Relaxed structures: Fm-3m PbSe(110) on I41/amd TiO2(101)

3 cells of PbSe(110) on 4 of TiO2(101), with [1-1-2] along [010]; the film is strained by +0.6% and −3.8% in the plane and +1.9% along its normal. The learned potential PET-MAD placed the film on the substrate, for up to three pairs of terminations. DFT then relaxed up to 6 Å on each side of the interface, with the rest of the substrate held and the rest of the film rigid, and the same atoms of each slab alone.

The interface (96 O, 33 Pb, 33 Se and 48 Ti atoms), relaxed in r2SCAN+rVV10:
210
Lattice="-7.5706 0 0 0 -10.2416 0 0 0 57.6" pbc="T T F"
O -3.79 -9.292 6.757
O -0.004 -9.292 6.757
O -5.682 -4.171 6.757
O -1.897 -4.171 6.757
O -5.68 -7.179 7.39
O -1.895 -7.179 7.39
O -3.788 -2.058 7.39
O -0.002 -2.058 7.39
Ti -3.789 -7.681 7.612
Ti -0.004 -7.681 7.612
Ti -5.682 -2.56 7.612
Ti -1.896 -2.56 7.612
O -3.788 -5.726 8.161
O -0.003 -5.726 8.161
Ti -5.687 -5.349 8.179
Ti -1.901 -5.349 8.179
O -5.681 -0.605 8.161
O -1.896 -0.605 8.161
Ti -3.794 -0.228 8.179
Ti -0.009 -0.228 8.179
O -3.787 -8.616 9.12
O -0.002 -8.616 9.12
O -5.68 -3.495 9.12
O -1.895 -3.495 9.12
O -5.679 -5.74 10.218
O -1.894 -5.74 10.218
O -3.787 -0.619 10.218
O -0.001 -0.619 10.218
Ti -7.567 -9.104 11.015
Ti -3.781 -9.104 11.015
Ti -5.674 -3.983 11.015
Ti -1.889 -3.983 11.015
O -5.678 -8.701 11.141
O -1.893 -8.701 11.141
O -3.785 -3.581 11.141
O 0 -3.581 11.141
O -3.785 -7.223 11.697
O 0 -7.223 11.697
O -5.678 -2.102 11.697
O -1.893 -2.102 11.697
Ti -5.678 -6.856 11.843
Ti -1.893 -6.856 11.843
Ti -3.785 -1.735 11.843
Ti 0 -1.735 11.843
O -3.785 -10.133 12.576
O 0 -10.133 12.576
O -5.678 -5.012 12.576
O -1.893 -5.012 12.576
O -5.678 -7.189 13.747
O -1.893 -7.189 13.747
O -3.785 -2.068 13.747
O 0 -2.068 13.747
Ti -5.678 -5.345 14.481
Ti -1.893 -5.345 14.481
Ti -3.785 -0.224 14.481
Ti 0 -0.224 14.481
O -5.678 -10.099 14.627
O -1.893 -10.099 14.627
O -3.785 -4.978 14.627
O 0 -4.978 14.627
O -3.785 -8.622 15.214
O 0 -8.622 15.214
O -5.678 -3.501 15.214
O -1.893 -3.501 15.214
Ti -5.678 -8.255 15.36
Ti -1.893 -8.255 15.36
Ti -3.785 -3.134 15.36
Ti 0 -3.134 15.36
O -5.678 -6.411 16.093
O -1.893 -6.411 16.093
O -3.785 -1.291 16.093
O 0 -1.291 16.093
O -5.678 -8.588 17.265
O -1.893 -8.588 17.265
O -3.785 -3.467 17.265
O 0 -3.467 17.265
Ti -5.678 -6.744 17.998
Ti -1.893 -6.744 17.998
Ti -3.785 -1.623 17.998
Ti 0 -1.623 17.998
O -3.785 -6.377 18.144
O 0 -6.377 18.144
O -5.678 -1.256 18.144
O -1.893 -1.256 18.144
O -3.785 -10.021 18.731
O 0 -10.021 18.731
O -5.678 -4.9 18.731
O -1.893 -4.9 18.731
Ti -5.678 -9.654 18.877
Ti -1.893 -9.654 18.877
Ti -3.785 -4.533 18.877
Ti 0 -4.533 18.877
O -5.678 -7.81 19.61
O -1.893 -7.81 19.61
O -3.785 -2.69 19.61
O 0 -2.69 19.61
O -5.678 -9.987 20.782
O -1.893 -9.987 20.782
O -3.785 -4.866 20.782
O 0 -4.866 20.782
Ti -5.678 -8.143 21.515
Ti -1.893 -8.143 21.515
Ti -3.785 -3.022 21.515
Ti 0 -3.022 21.515
O -0.001 -7.784 21.638
O -5.677 -2.655 21.63
O -3.786 -7.79 21.653
O -1.89 -2.667 21.66
O -1.896 -6.301 22.205
O -3.778 -1.182 22.247
O -0.005 -1.183 22.221
O -5.679 -6.312 22.252
Ti 0 -5.911 22.322
Ti -5.675 -0.789 22.324
Ti -3.782 -5.914 22.391
Ti -1.888 -0.782 22.382
O -5.684 -9.245 23.126
O -7.547 -4.131 23.134
O -3.791 -4.124 23.123
O -1.887 -9.256 23.154
O -0.084 -6.356 24.214
O -5.712 -1.237 24.199
O -3.741 -6.356 24.294
O -1.869 -1.237 24.322
Ti -5.652 -9.578 25.113
Ti -7.56 -4.471 25.111
Ti -3.763 -4.463 25.115
Ti -1.928 -9.629 25.153
O -3.776 -9.181 25.187
O -0.02 -9.25 25.229
O -5.677 -4.1 25.162
O -1.864 -4.073 25.169
Ti -0.029 -7.312 25.702
Ti -5.668 -2.146 25.717
O -5.706 -7.755 25.87
Ti -3.799 -7.236 25.937
Ti -1.863 -2.181 25.901
O -1.896 -7.799 26.045
O -7.533 -2.66 25.958
O -3.782 -2.65 25.954
O -5.557 -0.521 26.528
O -7.524 -5.692 26.58
O -3.805 -5.53 26.591
O -1.962 -0.512 26.684
Se -1.691 -3.62 28.71
Se -4.222 -7.474 28.789
Pb -1.544 -9.123 28.907
Pb -6.468 -5.495 28.89
Pb -4.116 -2.06 29.02
Se -6.775 -0.443 29.141
Pb -2.868 -5.545 30.669
Se -0.33 -7.125 30.813
Pb -5.474 -8.977 31.003
Se -5.341 -3.769 31.023
Pb -0.412 -2.2 30.968
Se -2.899 -0.384 30.99
Pb -1.638 -8.914 33.328
Se -4.143 -7.174 33.268
Pb -6.663 -5.534 33.288
Se -1.696 -3.87 33.299
Pb -4.133 -2.147 33.316
Se -6.722 -0.393 33.319
Pb -5.43 -8.921 35.426
Se -0.383 -7.214 35.426
Pb -2.907 -5.507 35.426
Se -5.43 -3.8 35.426
Pb -0.383 -2.093 35.426
Se -2.907 -0.386 35.426
Pb -1.645 -8.921 37.641
Se -4.168 -7.214 37.641
Pb -6.692 -5.507 37.641
Se -1.645 -3.8 37.641
Pb -4.168 -2.093 37.641
Se -6.692 -0.386 37.641
Pb -5.43 -8.921 39.855
Se -0.383 -7.214 39.855
Pb -2.907 -5.507 39.855
Se -5.43 -3.8 39.855
Pb -0.383 -2.093 39.855
Se -2.907 -0.386 39.855
Pb -1.645 -8.921 42.069
Se -4.168 -7.214 42.069
Pb -6.692 -5.507 42.069
Se -1.645 -3.8 42.069
Pb -4.168 -2.093 42.069
Se -6.692 -0.386 42.069
Pb -5.43 -8.921 44.284
Se -0.383 -7.214 44.284
Pb -2.907 -5.507 44.284
Se -5.43 -3.8 44.284
Pb -0.383 -2.093 44.284
Se -2.907 -0.386 44.284
Pb -1.675 -8.906 46.403
Se -4.138 -7.226 46.399
Pb -6.722 -5.492 46.403
Se -1.615 -3.812 46.399
Pb -4.198 -2.078 46.403
Se -6.662 -0.398 46.399
Pb -5.426 -8.908 48.844
Se -0.39 -7.238 48.838
Pb -2.903 -5.494 48.844
Se -5.437 -3.825 48.838
Pb -0.379 -2.08 48.844
Se -2.914 -0.411 48.838
Pb -1.802 -8.842 50.805
Se -4.091 -7.247 50.831
Pb -6.849 -5.428 50.805
Se -1.567 -3.833 50.831
Pb -4.325 -2.014 50.805
Se -6.615 -0.419 50.831

The strained slab of Fm-3m PbSe(110) alone (33 Pb and 33 Se atoms), relaxed in r2SCAN+rVV10:
66
Lattice="-7.5706 0 0 0 -10.2416 0 0 0 35.84" pbc="T T F"
Pb -1.789 -8.863 7.015
Se -4.106 -7.24 6.952
Pb -6.836 -5.449 7.015
Se -1.582 -3.826 6.953
Pb -4.313 -2.035 7.016
Se -6.629 -0.412 6.952
Pb -5.437 -8.911 8.931
Pb -2.914 -5.497 8.93
Pb -0.39 -2.083 8.93
Se -0.387 -7.251 8.964
Se -5.434 -3.837 8.964
Se -2.91 -0.423 8.964
Pb -1.688 -8.917 11.386
Se -4.116 -7.247 11.371
Pb -6.735 -5.504 11.386
Se -1.592 -3.833 11.37
Pb -4.212 -2.09 11.386
Se -6.639 -0.42 11.37
Pb -5.421 -8.941 13.489
Se -0.374 -7.234 13.489
Pb -2.897 -5.527 13.489
Se -5.421 -3.82 13.489
Pb -0.374 -2.114 13.489
Se -2.897 -0.406 13.489
Pb -1.636 -8.941 15.704
Se -4.159 -7.234 15.704
Pb -6.683 -5.527 15.704
Se -1.636 -3.82 15.704
Pb -4.159 -2.114 15.704
Se -6.683 -0.406 15.704
Pb -5.421 -8.941 17.918
Se -0.374 -7.234 17.918
Pb -2.897 -5.527 17.918
Se -5.421 -3.82 17.918
Pb -0.374 -2.114 17.918
Se -2.897 -0.406 17.918
Pb -1.636 -8.941 20.132
Se -4.159 -7.234 20.132
Pb -6.683 -5.527 20.132
Se -1.636 -3.82 20.132
Pb -4.159 -2.114 20.132
Se -6.683 -0.406 20.132
Pb -5.421 -8.941 22.346
Se -0.374 -7.234 22.346
Pb -2.897 -5.527 22.346
Se -5.421 -3.82 22.346
Pb -0.374 -2.114 22.346
Se -2.897 -0.406 22.346
Pb -1.665 -8.926 24.466
Se -4.129 -7.246 24.462
Pb -6.712 -5.512 24.466
Se -1.606 -3.832 24.462
Pb -4.189 -2.098 24.466
Se -6.653 -0.418 24.462
Pb -5.417 -8.928 26.907
Se -0.381 -7.258 26.901
Pb -2.894 -5.514 26.907
Se -5.428 -3.845 26.901
Pb -0.37 -2.1 26.907
Se -2.904 -0.431 26.901
Pb -1.792 -8.862 28.868
Se -4.082 -7.267 28.894
Pb -6.84 -5.448 28.868
Se -1.558 -3.853 28.894
Pb -4.316 -2.034 28.868
Se -6.605 -0.439 28.894
